Relaxed surfaces of ScZr3N (Pm-3m)

Miller indices refer to the conventional cell with roughly a = 4.6 Å. A slab's termination, or an adsorbate's site, needn't be the most stable one. Unless it was free, the lattice is the bulk crystal's, which may come from another functional.

A (100) slab with S added as an adsorbate (N4SSc4Zr12), relaxed in RPBE with the first 10 atoms held:
21
Lattice="4.5999 4.5999 0 -4.5999 4.5999 0 0 0 21.8998" pbc="T T F"
N -2.3 2.3 6.106
N 2.3 2.3 6.106
Zr 0 2.3 6.346
Zr -2.3 4.6 6.346
Zr 2.3 4.6 6.346
Zr 0 6.9 6.346
Sc 0 0 8.55
Zr -2.3 2.3 8.55
Zr 2.3 2.3 8.55
Sc 0 4.6 8.55
N 2.3 2.309 10.789
N 2.3 6.891 10.789
Zr -2.3 4.6 10.875
Zr 0 2.3 10.956
Zr 2.3 4.6 11.028
Zr 0 6.9 10.956
Zr -2.3 2.365 13
Zr -2.3 6.835 13
Sc -4.529 4.6 13.188
Sc -0.071 4.6 13.188
S 2.3 4.6 14.132

A (100) slab with Cl added as an adsorbate (ClN4Sc4Zr12), relaxed in RPBE with the first 10 atoms held:
21
Lattice="4.5999 4.5999 0 -4.5999 4.5999 0 0 0 21.8998" pbc="T T F"
N -2.3 2.3 6.106
N 2.3 2.3 6.106
Zr 0 2.3 6.346
Zr -2.3 4.6 6.346
Zr 2.3 4.6 6.346
Zr 0 6.9 6.346
Sc 0 0 8.55
Zr -2.3 2.3 8.55
Zr 2.3 2.3 8.55
Sc 0 4.6 8.55
N -2.3 2.311 10.8
N -2.3 6.889 10.8
Zr 2.3 4.6 10.886
Zr 0 2.3 10.977
Zr -2.3 4.6 10.995
Zr 0 6.9 10.977
Zr 2.3 2.409 12.998
Zr 2.3 6.791 12.998
Sc -4.558 4.6 13.229
Sc -0.042 4.6 13.229
Cl 2.3 4.6 14.934

A (100) slab with Cl added as an adsorbate (ClN4Sc4Zr12), relaxed in RPBE with the first 10 atoms held:
21
Lattice="4.5999 4.5999 0 -4.5999 4.5999 0 0 0 21.8998" pbc="T T F"
N -2.3 2.3 6.106
N 2.3 2.3 6.106
Zr 0 2.3 6.346
Zr -2.3 4.6 6.346
Zr 2.3 4.6 6.346
Zr 0 6.9 6.346
Sc 0 0 8.55
Zr -2.3 2.3 8.55
Zr 2.3 2.3 8.55
Sc 0 4.6 8.55
N 2.29 2.29 10.808
N 2.297 6.897 10.774
Zr 0.003 2.292 10.968
Zr -2.308 4.603 10.968
Zr 2.307 4.594 10.974
Zr -0.006 6.907 10.974
Zr -2.294 2.306 12.968
Zr 2.347 2.347 13.042
Sc -0.022 4.578 13.157
Sc 4.592 4.592 13.279
Cl 3.381 3.381 15.282

A (100) slab with Cl added as an adsorbate (ClN4Sc4Zr12), relaxed in RPBE with the first 10 atoms held:
21
Lattice="4.5999 4.5999 0 -4.5999 4.5999 0 0 0 21.8998" pbc="T T F"
N -2.3 2.3 6.106
N 2.3 2.3 6.106
Zr 0 2.3 6.346
Zr -2.3 4.6 6.346
Zr 2.3 4.6 6.346
Zr 0 6.9 6.346
Sc 0 0 8.55
Zr -2.3 2.3 8.55
Zr 2.3 2.3 8.55
Sc 0 4.6 8.55
N -2.3 2.3 10.771
N 2.3 2.3 10.797
Zr 0.006 2.3 10.983
Zr -2.3 4.606 10.983
Zr 2.3 4.594 10.983
Zr -0.006 6.9 10.983
Zr -2.3 2.3 12.969
Zr 2.3 2.3 13.066
Sc 0 0 13.201
Sc 0 4.6 13.201
Cl 2.3 2.3 15.563
